Relaxed crystal structures

SrPd3O6 (Cmmm), relaxed in r2SCAN:
{"group": "Cmmm", "cell": {"a": 7.314, "b": 10.38, "c": 3.192}, "sites": [["Sr", "2a", 0, 0, 0], ["Pd", "2b", 0.5, 0, 0], ["Pd", "4f", 0.25, 0.25, 0.5], ["O", "4j", 0, 0.1751, 0.5], ["O", "8p", 0.201, 0.3695, 0]]}

PbAu3O6 (C2/m), relaxed in r2SCAN:
{"group": "C2/m", "cell": {"a": 10.515, "b": 6.886, "c": 4.128, "beta": 99.54}, "sites": [["Pb", "2a", 0, 0, 0], ["Au", "2b", 0, 0.5, 0], ["Au", "4f", 0.25, 0.25, 0.5], ["O", "4i", 0.1539, 0, 0.5437], ["O", "8j", 0.1292, 0.2904, 0.0821]]}

PbAu3O6 (R-3), relaxed in r2SCAN:
{"group": "R-3", "cell": {"a": 8.508, "c": 15.848}, "sites": [["Pb", "6c", 0, 0, 0.2339], ["Au", "18f", 0.0196, 0.2187, 0.5767], ["O", "18f", 0.0134, 0.194, 0.3555], ["O", "18f", 0.0589, 0.4942, 0.831]]}

NaPt3O6 (Cmmm), relaxed in r2SCAN:
{"group": "Cmmm", "cell": {"a": 7.182, "b": 10.345, "c": 3.112}, "sites": [["Na", "2a", 0, 0, 0], ["Pt", "2b", 0.5, 0, 0], ["Pt", "4f", 0.25, 0.25, 0.5], ["O", "4j", 0, 0.172, 0.5], ["O", "8p", 0.2048, 0.3708, 0]]}
